Relaxed structures from a DFT study of a Ga vacancy near the interface of Al2O3 on GaN(0001)

They can include metastable forms and reference structures, such as a clean host or a free molecule. Learned potentials proposed many of the starting structures, and made any amorphous part.

A periodic cell (Al52Ga74H4N75O79, charge +2, net moment 1 μB), relaxed in r2SCAN:
284
Lattice="11.4785 0 0 -0.4415 11.47 0 -0.3313 -0.3754 23.6772" pbc="T T T"
N 0.766 10.113 0.037
N 8.715 2.478 0.105
N 2.489 4.025 0.076
N 10.925 4.806 0.113
N 7.825 5.524 0.139
N 6.937 8.59 0.147
N 6.514 0.204 0.234
N 0.298 1.718 0.197
N 4.703 6.285 0.157
N 1.642 7.081 0.25
N 3.877 9.39 0.179
N 10.019 7.864 0.289
N 9.126 10.918 0.286
Ga 7.306 3.721 0.608
Ga 5.12 1.499 0.666
Ga 2.124 2.213 0.692
Ga 4.271 4.48 0.728
Ga 6.485 6.807 0.71
Ga 2.515 10.65 0.732
Ga 10.441 3.038 0.775
Ga 1.191 5.261 0.797
Ga 9.588 6.043 0.758
Ga 3.436 7.604 0.789
Ga 0.317 8.39 0.829
Ga 5.634 9.863 0.808
Ga 10.941 11.364 0.791
Ga 8.274 0.758 0.854
Ga 8.662 9.117 0.873
N 5.151 1.461 2.668
N 2.071 2.221 2.671
N 10.455 3.013 2.741
N 7.341 3.723 2.676
N 4.261 4.497 2.696
N 6.466 6.83 2.737
N 3.395 7.59 2.732
N 2.51 10.644 2.704
N 10.926 11.406 2.739
N 8.258 0.735 2.792
N 1.171 5.288 2.754
N 9.579 6.056 2.77
N 0.318 8.356 2.771
N 8.701 9.123 2.801
N 5.62 9.88 2.751
Ga 7.79 5.52 2.905
Ga 3.393 0.957 3.336
Ga 5.583 3.228 3.331
Ga 2.495 3.993 3.348
Ga 4.701 6.282 3.3
Ga 6.478 0.209 3.362
Ga 0.315 1.729 3.361
Ga 8.691 2.522 3.403
Ga 10.892 4.779 3.424
Ga 1.637 7.069 3.385
Ga 10.031 7.848 3.397
Ga 6.932 8.599 3.37
Ga 3.838 9.38 3.35
Ga 0.767 10.142 3.397
Ga 9.155 10.925 3.39
N 4.483 6.217 5.212
N 6.498 0.213 5.317
N 3.392 0.959 5.301
N 0.29 1.744 5.325
N 5.604 3.246 5.297
N 2.454 3.992 5.312
N 1.631 7.06 5.339
N 10.044 7.848 5.349
N 7.026 8.841 5.273
N 3.845 9.378 5.308
N 0.76 10.135 5.345
N 9.17 10.959 5.342
N 8.649 2.611 5.367
N 10.8 4.836 5.387
Ga 4.239 4.451 5.929
Ga 11.382 -0.042 6.005
Ga 8.257 0.741 5.974
Ga 5.152 1.449 5.958
Ga 2.059 2.206 5.986
Ga 10.455 3.015 6.018
Ga 1.162 5.288 6
Ga 3.394 7.617 5.957
Ga 0.344 8.354 6.002
Ga 8.79 9.164 5.987
Ga 5.584 9.906 5.968
Ga 2.524 10.65 5.975
Ga 7.261 3.8 6.109
Ga 9.545 6.174 6.139
N 7.344 6.027 6.395
N 6.776 6.574 7.586
N 8.316 0.635 7.916
N 5.196 1.402 7.898
N 2.114 2.177 7.941
N 4.34 4.439 7.852
N 3.501 7.534 7.882
N 0.401 8.296 7.948
N 8.844 9.07 7.915
N 5.675 9.812 7.893
N 2.566 10.601 7.919
N -0.046 -0.108 7.955
N 10.537 2.937 7.97
N 7.446 3.663 8.006
N 1.254 5.241 7.96
N 9.693 6.004 8.034
Ga 4.855 6.217 8.367
Ga 7.072 8.563 8.424
Ga 3.897 9.332 8.542
Ga 6.542 0.158 8.565
Ga 3.438 0.903 8.598
Ga 8.781 2.382 8.598
Ga 5.643 3.167 8.552
Ga 2.591 3.95 8.556
Ga 10.978 4.71 8.638
Ga 1.731 7.029 8.585
Ga 0.826 10.072 8.629
Ga 9.23 10.866 8.596
Ga 0.375 1.65 8.655
Ga 7.984 5.398 8.683
Ga 10.141 7.787 8.651
N 4.873 6.292 10.304
N 7.036 8.597 10.363
N 6.521 0.207 10.499
N 3.428 0.899 10.544
N 8.78 2.403 10.523
N 5.665 3.212 10.451
N 2.643 3.956 10.508
N 3.887 9.346 10.467
N 9.249 10.855 10.53
N 0.383 1.612 10.641
N 10.925 4.71 10.595
N 7.869 5.487 10.58
N 1.749 7.004 10.556
N 10.125 7.73 10.577
N 0.839 9.999 10.585
Ga 4.426 4.542 11.048
Ga 1.276 5.197 11.033
Ga 3.557 7.544 11.045
Ga 5.675 9.869 11.033
Ga 7.424 3.662 11.084
Ga 6.56 6.834 11.072
Ga 8.809 9.076 11.095
Ga 8.307 0.617 11.212
Ga 5.175 1.477 11.187
Ga 2.162 2.192 11.229
Ga 10.515 2.894 11.183
Ga 2.575 10.585 11.222
Ga 9.6 5.997 11.329
Ga 0.399 8.222 11.282
Ga -0.476 11.248 11.314
H 8.309 0.525 12.741
O 6.636 7.388 12.81
O 3.939 7.454 12.842
O 5.374 9.958 12.847
O 4.819 1.922 12.943
O 7.343 3.344 12.894
O 4.82 4.772 12.878
O 1.141 5.033 12.856
O 9.101 8.96 12.92
O 1.851 2.458 13.055
O 10.417 2.995 13.103
O -0.216 10.709 13.102
O 2.593 10.826 13.098
O 9.066 6.118 13.152
O 0.258 7.852 13.172
Al 5.621 3.3 13.739
Al 8.18 7.67 13.679
Al 0.523 3.602 13.81
Al 5.33 8.349 13.793
Al 8.752 2.896 13.908
Al 4.054 6.031 13.911
Al 4.214 10.859 13.915
Al 0.865 6.383 13.96
Al 10.595 9.212 14.083
Al 1.159 11.151 14.326
Al 2.842 2.414 14.546
O 8.658 1.323 14.754
O -0.271 5.226 14.828
O 2.462 6.21 14.759
O 6.985 8.612 14.845
Al 9.358 5.728 14.935
O 4.279 9.392 14.95
O 5.538 0.453 15.002
O 4.116 3.638 14.966
O 5.116 6.838 15.039
O 9.66 7.625 15.102
O 0.424 0.79 15.188
O 3.035 0.759 15.229
O 6.644 2.976 15.231
O 8.987 4.01 15.202
O 0.724 9.63 15.237
O 9.451 10.247 15.219
Al 10.152 0.504 15.382
O 1.367 3.159 15.375
Al 7.022 1.168 15.587
O 7.55 5.944 15.656
Al 7.964 9.644 15.94
Al 6.514 7.316 16.126
Al 7.458 4.223 16.284
Al 4.495 0.84 16.486
Al 2.443 6.514 16.503
Al 0.623 1.991 16.643
Al -0.13 5.083 16.633
Al 4.086 9.167 16.645
O 7.253 11.094 16.559
Al 4.335 3.981 16.705
O 10.326 1.463 16.848
O 2.605 8.233 16.85
O 0.757 6.54 16.859
Al 0.981 9.09 16.891
O 9.752 5.83 16.963
Al 9.622 7.616 17.02
O 7.972 8.276 17.083
O 6.135 1.441 17.198
O 3.807 2.384 17.25
O 5.91 4.545 17.345
O 5.329 8.052 17.343
O 3.22 5.223 17.417
O 10.767 8.907 17.436
O 0.002 3.581 17.522
O 3.971 10.756 17.45
O 8.488 3.836 17.779
Al 9.535 2.468 18.029
Al 7.131 0.371 18.074
O 1.518 1.422 18.132
O 1.547 9.862 18.478
Al 9.052 5.373 18.688
O 8.473 1.197 18.76
Al 3.246 2.321 18.925
O 9.681 7.223 19.004
Al 5.059 7.689 19.058
Al 10.264 9.331 19.104
Al 1.524 -0.013 19.207
Al 5.866 4.649 19.158
O 5.892 10.801 19.25
O -0.641 11.045 19.295
Al 0.29 3.48 19.39
O 2.114 3.69 19.361
Al 2.907 5.331 19.368
O 4.632 6.024 19.433
O 3.736 8.822 19.442
O 8.673 10.136 19.364
Al 4.077 10.664 19.352
O 10.539 2.214 19.505
O 10.677 4.965 19.49
O 1.647 6.655 19.453
O 3.384 0.617 19.598
Al 9.847 0.516 19.677
O 4.783 3.292 19.656
O 7.504 5.225 19.688
Al 1.926 8.457 19.653
Al -0.217 6.684 19.825
O 6.486 8.102 19.941
Al 7.101 9.697 19.859
O 0.088 8.524 20.087
O 1.562 -0.266 21.136
O 0.508 3.623 21.32
O 3.015 5.151 21.302
O 3.964 10.644 21.33
O 9.305 0.651 21.414
O 6.704 2.104 21.351
Al 5.203 2.954 21.515
O 2.015 8.661 21.476
O 3.386 2.303 21.559
O 8.92 3.886 21.593
O 5.789 4.786 21.561
Al 7.573 5.149 21.581
O 10.765 6.344 21.571
O 7.222 9.773 21.634
Al 3.147 0.476 21.664
O 7.992 6.92 21.747
O 4.812 7.659 21.753
O 10.002 9.285 21.753
Al 0.453 9.608 21.756
Al 8.325 2.146 21.883
Al 2.208 3.653 21.853
Al 10.582 4.539 21.886
Al 6.607 8.089 21.872
Al 4.449 5.913 21.958
Al 3.643 9.024 21.994
Al 9.605 7.552 22.132
Al 8.74 10.501 22.138
H 6.221 -0.195 22.889
H -0.062 1.331 22.852
H 1.297 6.727 22.906
N 5.218 2.877 23.645
N 3.059 0.533 23.651

A periodic cell (Al52Ga74H4N75O79, charge +3), relaxed in r2SCAN:
284
Lattice="11.4785 0 0 -0.4415 11.47 0 -0.3313 -0.3754 23.6772" pbc="T T T"
N 5.584 3.252 0.012
N 0.793 10.091 0.05
N 8.73 2.482 0.126
N 2.525 4.022 0.09
N 10.939 4.809 0.14
N 7.847 5.517 0.086
N 6.536 0.184 0.236
N 0.332 1.704 0.19
N 4.755 6.277 0.209
N 6.965 8.577 0.16
N 3.905 9.364 0.212
N 1.691 7.075 0.29
N 10.033 7.839 0.335
N 9.151 10.905 0.294
Ga 5.15 1.49 0.654
Ga 2.158 2.205 0.682
Ga 7.341 3.754 0.667
Ga 2.542 10.632 0.733
Ga 8.296 0.751 0.835
Ga 10.472 3.025 0.757
Ga 4.307 4.477 0.752
Ga 1.215 5.252 0.795
Ga 9.559 6.011 0.819
Ga 6.56 6.791 0.76
Ga 3.489 7.579 0.841
Ga 0.339 8.367 0.837
Ga 5.672 9.842 0.816
Ga 10.969 11.35 0.78
Ga 8.675 9.108 0.888
N 5.175 1.444 2.661
N 2.116 2.214 2.671
N 10.501 2.991 2.724
N 7.377 3.763 2.721
N 2.545 10.614 2.715
N 10.967 11.39 2.735
N 8.289 0.723 2.773
N 4.312 4.514 2.761
N 1.208 5.274 2.757
N 9.56 6.023 2.824
N 6.545 6.882 2.772
N 3.47 7.544 2.825
N 0.354 8.326 2.79
N 8.722 9.123 2.835
N 5.656 9.88 2.775
Ga 6.513 0.217 3.345
Ga 3.424 0.935 3.322
Ga 0.356 1.714 3.341
Ga 8.73 2.511 3.345
Ga 5.624 3.199 3.315
Ga 2.532 3.986 3.34
Ga 7.766 5.541 3.329
Ga 4.833 6.275 3.327
Ga 10.922 4.761 3.386
Ga 1.677 7.042 3.393
Ga 10.051 7.82 3.377
Ga 3.881 9.368 3.358
Ga 0.797 10.118 3.389
Ga 9.194 10.929 3.372
Ga 6.97 8.652 3.474
N 6.541 0.182 5.302
N 3.411 0.915 5.292
N 0.338 1.707 5.309
N 8.74 2.506 5.314
N 5.619 3.162 5.29
N 2.518 3.994 5.313
N 10.002 7.827 5.34
N 3.95 9.332 5.319
N 0.799 10.093 5.341
N 9.198 10.912 5.328
N 10.874 4.786 5.355
N 1.711 7.033 5.354
N 7.484 5.631 5.455
N 5.136 6.205 5.453
Ga 8.301 0.692 5.945
Ga 5.167 1.374 5.943
Ga 8.663 9.138 5.899
Ga 5.774 9.819 5.863
Ga -0.069 -0.082 5.983
Ga 2.09 2.178 5.971
Ga 10.509 2.973 5.987
Ga 7.346 3.607 5.98
Ga 4.28 4.346 5.953
Ga 1.2 5.266 5.998
Ga 9.59 6.084 6.012
Ga 3.448 7.617 5.991
Ga 0.339 8.328 5.985
Ga 2.564 10.611 5.968
N 6.368 6.169 6.099
N 6.436 6.446 7.382
N 5.643 9.853 7.832
N -0.058 -0.107 7.934
N 8.299 0.651 7.896
N 5.162 1.42 7.882
N 2.091 2.176 7.926
N 10.519 2.941 7.939
N 7.401 3.676 7.894
N 4.285 4.448 7.859
N 9.595 6.014 7.919
N 3.42 7.562 7.895
N 0.336 8.298 7.928
N 8.764 9.076 7.863
N 2.542 10.602 7.909
N 1.205 5.248 7.956
Ga 4.683 6.239 8.431
Ga 6.513 0.218 8.543
Ga 5.616 3.186 8.525
Ga 7.885 5.43 8.522
Ga 3.871 9.358 8.536
Ga 3.41 0.907 8.592
Ga 0.352 1.655 8.644
Ga 8.761 2.412 8.562
Ga 2.531 3.944 8.561
Ga 10.908 4.726 8.599
Ga 1.651 7.041 8.587
Ga 10.067 7.783 8.596
Ga 7.051 8.882 8.583
Ga 0.797 10.068 8.619
Ga 9.23 10.899 8.573
N 4.817 6.314 10.325
N 5.634 3.237 10.423
N 6.996 8.663 10.43
N 6.493 0.234 10.475
N 3.4 0.912 10.533
N 8.746 2.439 10.48
N 2.602 3.97 10.5
N 7.803 5.535 10.451
N 1.707 7.019 10.546
N 10.073 7.747 10.527
N 3.864 9.367 10.456
N 9.224 10.875 10.507
N 0.349 1.628 10.624
N 10.872 4.738 10.553
N 0.804 10.006 10.569
Ga 7.394 3.705 11.046
Ga 1.226 5.21 11.022
Ga 4.384 4.546 11.058
Ga 6.516 6.857 11.066
Ga 3.503 7.578 11.062
Ga 8.804 9.107 11.117
Ga 5.615 9.93 11.084
Ga 8.282 0.653 11.185
Ga 5.146 1.502 11.173
Ga 2.129 2.201 11.22
Ga 10.481 2.919 11.168
Ga 2.537 10.598 11.217
Ga 9.537 6.017 11.278
Ga 0.351 8.23 11.27
Ga -0.499 11.265 11.314
H 8.294 0.563 12.713
O 1.107 5.035 12.837
O 6.603 7.412 12.799
O 3.914 7.494 12.844
O 4.804 1.932 12.93
O 7.33 3.377 12.856
O 4.798 4.787 12.875
O 9.083 8.964 12.922
O 5.324 10.016 12.876
O 1.84 2.458 13.038
O 10.399 3.009 13.081
O 9.031 6.125 13.109
O 0.229 7.845 13.146
O -0.246 10.711 13.095
O 2.55 10.819 13.078
Al 5.613 3.307 13.739
Al 8.15 7.673 13.678
Al 0.512 3.602 13.807
Al 5.3 8.401 13.812
Al 8.725 2.91 13.9
Al 4.049 6.064 13.9
Al 0.853 6.387 13.952
Al 4.146 10.927 13.96
Al 10.577 9.203 14.096
Al 1.136 11.122 14.326
Al 2.849 2.393 14.523
O 8.67 1.327 14.734
O 2.456 6.203 14.739
O -0.271 5.23 14.828
O 6.969 8.634 14.838
Al 9.355 5.738 14.916
O 5.56 0.481 15.009
O 4.13 3.607 14.964
O 5.1 6.871 15.034
O 4.253 9.434 14.966
O 9.644 7.626 15.083
O 3.086 0.72 15.177
O 0.444 0.769 15.214
O 6.677 2.983 15.2
O 8.985 4.028 15.185
O 0.704 9.588 15.221
O 9.446 10.258 15.218
Al 10.162 0.516 15.387
O 1.379 3.139 15.351
Al 7.047 1.179 15.591
O 7.541 5.96 15.631
Al 7.959 9.657 15.938
Al 6.508 7.331 16.123
Al 7.462 4.238 16.276
Al 4.528 0.854 16.5
Al 2.453 6.524 16.485
Al -0.125 5.129 16.642
O 7.265 11.111 16.567
Al 0.636 2.016 16.654
Al 4.327 3.978 16.703
Al 4.089 9.187 16.663
O 10.329 1.524 16.825
O 0.748 6.621 16.801
O 2.627 8.233 16.845
Al 0.967 9.021 16.88
O 9.748 5.842 16.962
Al 9.607 7.622 17.029
O 7.961 8.283 17.073
O 6.163 1.469 17.203
O 3.808 2.377 17.252
O 5.909 4.545 17.333
O 5.335 8.066 17.345
O 3.199 5.217 17.402
O 10.745 8.918 17.432
O 0.077 3.631 17.521
O 3.992 10.776 17.468
O 8.492 3.847 17.773
Al 9.517 2.468 18.041
Al 7.137 0.379 18.084
O 1.532 1.423 18.136
O 1.541 9.84 18.463
Al 9.053 5.379 18.705
O 8.486 1.191 18.772
Al 3.258 2.316 18.934
O 9.682 7.225 19.009
Al 5.069 7.688 19.058
Al 10.274 9.338 19.107
Al 1.536 -0.026 19.195
Al 5.876 4.646 19.156
O 5.906 10.808 19.263
O -0.631 11.053 19.294
Al 0.304 3.496 19.392
O 2.137 3.689 19.395
Al 2.916 5.338 19.378
O 4.638 6.019 19.41
O 1.643 6.652 19.441
O 3.744 8.821 19.443
O 8.687 10.136 19.395
Al 4.095 10.661 19.37
O 10.552 2.227 19.492
O 10.683 4.973 19.493
O 3.393 0.61 19.613
Al 9.864 0.525 19.694
O 4.801 3.281 19.655
O 7.509 5.216 19.705
Al 1.935 8.454 19.653
Al -0.22 6.689 19.843
O 6.489 8.106 19.95
Al 7.11 9.7 19.876
O 0.096 8.526 20.095
O 1.576 -0.285 21.14
O 0.521 3.63 21.336
O 3.033 5.167 21.323
O 3.975 10.626 21.346
O 9.325 0.652 21.432
O 6.715 2.09 21.369
Al 5.223 2.953 21.515
O 2.03 8.638 21.486
O 3.411 2.299 21.578
O 8.94 3.877 21.602
O 5.791 4.776 21.57
Al 7.582 5.142 21.624
O 10.781 6.343 21.592
Al 3.161 0.465 21.662
O 7.231 9.771 21.651
O 8.011 6.922 21.751
O 4.829 7.645 21.773
O 10.021 9.267 21.784
Al 0.468 9.59 21.762
Al 8.335 2.148 21.902
Al 2.231 3.657 21.85
Al 10.593 4.539 21.91
Al 6.625 8.081 21.88
Al 4.471 5.905 22.003
Al 3.656 9.003 22.012
Al 8.758 10.49 22.14
Al 9.616 7.537 22.171
H -0.023 1.312 22.845
H 6.24 -0.228 22.89
H 1.376 6.737 22.945
N 3.085 0.516 23.656

A periodic cell (Al52Ga74H4N75O79, charge +3), relaxed in r2SCAN:
284
Lattice="11.4785 0 0 -0.4415 11.47 0 -0.3313 -0.3754 23.6772" pbc="T T T"
N 0.784 10.078 0.042
N 8.729 2.431 0.102
N 2.515 3.986 0.066
N 10.944 4.767 0.107
N 0.317 1.67 0.193
N 4.715 6.249 0.175
N 6.947 8.548 0.171
N 3.902 9.35 0.208
N 6.525 0.142 0.267
N 1.659 7.049 0.252
N 10.028 7.836 0.318
N 9.137 10.858 0.309
Ga 7.313 3.643 0.649
N 7.834 5.486 0.598
Ga 5.135 1.452 0.666
Ga 2.144 2.177 0.685
Ga 4.294 4.445 0.744
Ga 2.535 10.613 0.739
Ga 10.463 2.992 0.758
Ga 1.225 5.221 0.783
Ga 9.658 6.017 0.813
Ga 6.455 6.802 0.797
Ga 3.45 7.561 0.823
Ga 0.338 8.358 0.833
Ga 10.954 11.319 0.797
Ga 8.289 0.703 0.857
Ga 8.652 9.064 0.926
Ga 5.655 9.804 0.872
N 5.17 1.391 2.673
N 2.096 2.178 2.667
N 10.488 2.954 2.724
N 7.363 3.604 2.719
N 4.298 4.457 2.71
N 1.221 5.243 2.739
Ga 7.819 5.446 2.702
N 2.532 10.598 2.713
N 8.279 0.653 2.795
N 9.65 6.007 2.826
N 6.462 6.774 2.799
N 3.416 7.545 2.759
N 0.338 8.321 2.776
N 5.665 9.791 2.845
N 10.932 11.351 2.75
N 8.673 9.043 2.883
Ga 3.411 0.911 3.329
Ga 0.344 1.676 3.347
Ga 5.6 3.169 3.315
Ga 2.54 3.951 3.344
Ga 6.498 0.147 3.377
Ga 8.731 2.438 3.365
Ga 10.952 4.719 3.381
Ga 4.721 6.239 3.418
Ga 1.66 7.028 3.385
Ga 10.059 7.796 3.395
Ga 3.851 9.33 3.377
Ga 0.789 10.101 3.392
Ga 9.165 10.852 3.396
Ga 6.93 8.46 3.505
N 6.518 0.134 5.342
N 3.403 0.923 5.298
N 0.327 1.684 5.316
N 8.751 2.452 5.334
N 5.608 3.192 5.286
N 2.531 3.952 5.312
N 10.944 4.725 5.348
N 4.66 6.261 5.308
N 1.633 7.042 5.342
N 3.855 9.351 5.336
N 0.775 10.118 5.344
N 10.066 7.833 5.357
N 9.163 10.849 5.359
N 6.905 8.354 5.628
Ga 4.31 4.522 5.911
Ga 3.437 7.551 5.932
Ga 11.391 -0.08 6.006
Ga 8.282 0.629 5.992
Ga 5.141 1.394 5.957
Ga 2.092 2.19 5.976
Ga 10.52 2.946 6.008
Ga 7.304 3.424 6.018
Ga 1.283 5.252 5.988
Ga 0.396 8.358 6.004
Ga 5.561 9.869 6.044
Ga 2.531 10.628 5.984
Ga 9.935 6.12 6.07
Ga 8.819 9.103 6.066
N 6.838 7.106 6.226
N 6.657 7.052 7.57
N 8.291 0.706 7.931
N 5.17 1.488 7.893
N 2.101 2.224 7.933
N 10.529 2.975 7.949
N 7.41 3.788 7.859
N 4.324 4.543 7.854
N 9.628 6.056 7.919
N 3.427 7.621 7.887
N 0.354 8.338 7.949
N 2.525 10.656 7.926
N -0.069 -0.067 7.954
N 1.224 5.284 7.953
N 8.797 9.146 7.969
N 5.603 9.964 7.955
Ga 4.702 6.325 8.429
Ga 5.606 3.264 8.517
Ga 2.571 3.995 8.55
Ga 7.858 5.564 8.484
Ga 6.99 8.783 8.539
Ga 6.503 0.272 8.599
Ga 3.416 0.954 8.6
Ga 8.766 2.477 8.564
Ga 10.936 4.749 8.614
Ga 1.679 7.079 8.591
Ga 10.091 7.842 8.644
Ga 3.842 9.403 8.574
Ga 0.793 10.115 8.64
Ga 9.218 10.946 8.628
Ga 0.368 1.689 8.652
N 4.831 6.365 10.329
N 5.647 3.283 10.415
N 7.817 5.587 10.427
N 7.001 8.707 10.435
N 6.498 0.289 10.527
N 3.406 0.951 10.54
N 8.748 2.497 10.473
N 2.62 4.008 10.495
N 3.858 9.408 10.493
N 0.357 1.664 10.627
N 10.888 4.773 10.556
N 1.717 7.055 10.556
N 10.085 7.786 10.558
N 0.805 10.047 10.589
N 9.223 10.931 10.555
Ga 7.401 3.765 11.036
Ga 4.399 4.596 11.047
Ga 1.245 5.245 11.017
Ga 6.532 6.911 11.058
Ga 3.511 7.615 11.077
Ga 8.788 9.149 11.12
Ga 5.633 9.959 11.078
Ga 8.285 0.717 11.203
Ga 5.148 1.552 11.181
Ga 2.138 2.242 11.215
Ga 10.49 2.953 11.16
Ga 2.541 10.641 11.23
Ga -0.054 -0.165 11.333
Ga 9.546 6.049 11.27
Ga 0.364 8.267 11.284
H 8.332 0.699 12.732
O 7.328 3.407 12.844
O 1.124 5.048 12.831
O 6.617 7.404 12.81
O 4.781 1.976 12.931
O 4.804 4.813 12.87
O 3.919 7.502 12.859
O 9.09 8.985 12.928
O 5.357 10.003 12.882
O 1.831 2.47 13.037
O 10.4 3.014 13.069
O 9.042 6.137 13.1
O -0.233 10.73 13.107
O 2.57 10.842 13.097
O 0.244 7.869 13.161
Al 5.611 3.335 13.722
Al 8.166 7.684 13.67
Al 0.511 3.614 13.795
Al 5.322 8.384 13.809
Al 8.723 2.893 13.872
Al 4.046 6.069 13.907
Al 0.861 6.397 13.943
Al 4.175 10.883 13.947
Al 10.588 9.221 14.09
Al 1.148 11.155 14.331
Al 2.846 2.409 14.51
O 2.454 6.215 14.748
O 8.664 1.329 14.754
O -0.272 5.228 14.8
O 6.981 8.625 14.843
O 4.112 3.634 14.946
Al 9.36 5.731 14.893
O 5.533 0.478 14.998
O 5.108 6.86 15.041
O 4.266 9.411 14.969
O 9.66 7.624 15.076
O 0.43 0.795 15.196
O 3.046 0.755 15.211
O 6.663 2.968 15.179
O 8.984 4.02 15.151
O 0.721 9.627 15.233
O 9.454 10.252 15.229
Al 10.157 0.511 15.385
O 1.369 3.162 15.355
Al 7.027 1.17 15.583
O 7.551 5.949 15.629
Al 7.965 9.648 15.942
Al 6.519 7.32 16.12
Al 7.464 4.219 16.233
Al 4.503 0.846 16.491
Al 2.441 6.517 16.495
Al 0.633 1.998 16.645
Al -0.109 5.075 16.603
O 7.243 11.092 16.556
Al 4.297 3.973 16.674
Al 4.092 9.167 16.663
O 0.751 6.55 16.836
O 10.334 1.467 16.851
O 9.764 5.821 16.919
O 2.613 8.229 16.853
Al 0.987 9.081 16.887
Al 9.635 7.613 16.997
O 7.983 8.268 17.07
O 6.147 1.452 17.198
O 3.801 2.379 17.25
O 5.891 4.526 17.267
O 5.345 8.052 17.349
O 3.205 5.214 17.408
O 10.771 8.904 17.428
O 0.04 3.59 17.515
O 3.985 10.761 17.46
O 8.497 3.814 17.728
Al 9.511 2.436 18.033
Al 7.119 0.355 18.075
O 1.523 1.418 18.145
O 1.552 9.847 18.481
Al 9.088 5.362 18.602
O 8.468 1.167 18.77
Al 3.245 2.302 18.928
O 9.688 7.196 18.977
Al 5.838 4.625 19.05
Al 5.076 7.673 19.062
Al 10.277 9.323 19.097
Al 1.531 -0.028 19.212
O 5.902 10.77 19.257
O -0.636 11.037 19.296
Al 0.294 3.466 19.38
O 2.126 3.676 19.378
Al 2.914 5.319 19.374
O 4.649 5.999 19.404
O 3.746 8.799 19.437
O 8.684 10.109 19.382
Al 4.086 10.643 19.363
O 10.525 2.209 19.505
O 10.666 4.946 19.479
O 7.485 5.232 19.542
O 1.648 6.633 19.456
O 3.393 0.597 19.604
O 4.804 3.288 19.65
Al 9.848 0.495 19.688
Al 1.935 8.438 19.655
Al -0.22 6.667 19.821
Al 7.111 9.667 19.875
O 6.505 8.063 19.959
O 0.093 8.505 20.085
O 1.57 -0.293 21.14
O 6.716 2.076 21.325
O 0.513 3.616 21.315
O 3.06 5.124 21.303
Al 7.592 5.135 21.318
O 3.973 10.611 21.337
O 9.311 0.617 21.428
Al 5.225 2.934 21.511
O 2.028 8.632 21.482
O 3.409 2.278 21.551
O 8.888 3.899 21.596
O 5.863 4.777 21.608
O 10.759 6.322 21.569
Al 3.16 0.449 21.664
O 7.236 9.724 21.654
Al 2.226 3.63 21.838
O 7.984 6.825 21.792
O 4.822 7.627 21.762
O 10.007 9.237 21.771
Al 0.463 9.576 21.761
Al 8.322 2.114 21.887
Al 10.583 4.522 21.886
Al 6.611 8.045 21.898
Al 4.485 5.881 21.989
Al 3.655 8.993 22.017
Al 9.602 7.511 22.162
Al 8.752 10.458 22.155
H -0.036 1.269 22.848
H 6.224 -0.295 22.923
H 1.331 6.708 22.909
N 5.237 2.835 23.645
N 3.076 0.494 23.651
